Relaxed structures: Zr3Mn3Ge2Si

The outermost plane of Ge on both faces of a (10-10) film of Zr3Mn3Ge2Si was replaced by Ga, Sn or Pb. The film has 18 atoms in its cell. They relaxed, at the in-plane lattice that an earlier step gave it.

A (10-10) film of Zr3Mn3Ge2Si, about 11 Å thick (on the ordered crystal's own axes), spin-polarized, relaxed in PBEsol:
18
Lattice="6.5576 0 0 0 3.7741 0 0 0 23.3611" pbc="T T F"
Zr 4.546 0 6.67
Ge 6.543 1.887 6.798
Mn 2.514 1.887 7.635
Zr 0.558 0 8.722
Mn 4.789 1.887 8.78
Si 3.264 0 8.978
Mn 2.561 1.887 10.25
Ge 0.037 1.887 10.653
Zr 4.697 0 11.262
Zr 1.418 0 12.099
Ge 3.316 1.887 12.708
Mn 5.84 1.887 13.112
Si 6.543 0 14.383
Zr 3.837 0 14.64
Mn 1.51 1.887 14.581
Mn 5.792 1.887 15.727
Ge 3.264 1.887 16.563
Zr 1.268 0 16.692

A (10-10) film of Zr3Mn3Ge2Si, about 11 Å thick (on the ordered crystal's own axes), with Ga for the outermost Ge, spin-polarized, relaxed in PBEsol:
18
Lattice="6.5576 0 0 0 3.7741 0 0 0 23.0218" pbc="T T F"
Zr 4.45 0 6.522
Ga 0.016 1.887 6.547
Mn 2.537 1.887 7.519
Zr 0.559 0 8.519
Mn 4.81 1.887 8.612
Si 3.265 0 8.873
Mn 2.552 1.887 10.098
Ge 0.041 1.887 10.462
Zr 4.721 0 11.134
Zr 1.442 0 11.888
Ge 3.32 1.887 12.559
Mn 5.831 1.887 12.923
Si 6.544 0 14.149
Mn 1.531 1.887 14.41
Zr 3.838 0 14.503
Mn 5.816 1.887 15.503
Zr 1.171 0 16.5
Ga 3.295 1.887 16.475

A (10-10) film of Zr3Mn3Ge2Si, about 11 Å thick (on the ordered crystal's own axes), with Sn for the outermost Ge, spin-polarized, relaxed in PBEsol:
18
Lattice="6.5576 0 0 0 3.7741 0 0 0 23.0218" pbc="T T F"
Sn 0.076 1.887 6.274
Zr 4.325 0 6.458
Mn 2.556 1.887 7.522
Zr 0.56 0 8.551
Mn 4.824 1.887 8.594
Si 3.284 0 8.868
Mn 2.55 1.887 10.087
Ge 0.048 1.887 10.474
Zr 4.728 0 11.124
Zr 1.449 0 11.897
Ge 3.327 1.887 12.548
Mn 5.829 1.887 12.934
Si 0.005 0 14.154
Mn 1.545 1.887 14.427
Zr 3.839 0 14.47
Mn 5.835 1.887 15.499
Zr 1.046 0 16.564
Sn 3.355 1.887 16.747

A (10-10) film of Zr3Mn3Ge2Si, about 11 Å thick (on the ordered crystal's own axes), with Pb for the outermost Ge, spin-polarized, relaxed in PBEsol:
18
Lattice="6.5576 0 0 0 3.7741 0 0 0 23.0218" pbc="T T F"
Pb 0.128 1.887 6.119
Zr 4.269 0 6.47
Mn 2.563 1.887 7.54
Zr 0.559 0 8.543
Mn 4.827 1.887 8.593
Si 3.28 0 8.893
Mn 2.542 1.887 10.096
Ge 0.049 1.887 10.468
Zr 4.735 0 11.136
Zr 1.457 0 11.886
Ge 3.328 1.887 12.554
Mn 5.821 1.887 12.926
Si 0.001 0 14.129
Mn 1.548 1.887 14.429
Zr 3.838 0 14.478
Mn 5.842 1.887 15.481
Zr 0.991 0 16.552
Pb 3.406 1.887 16.903
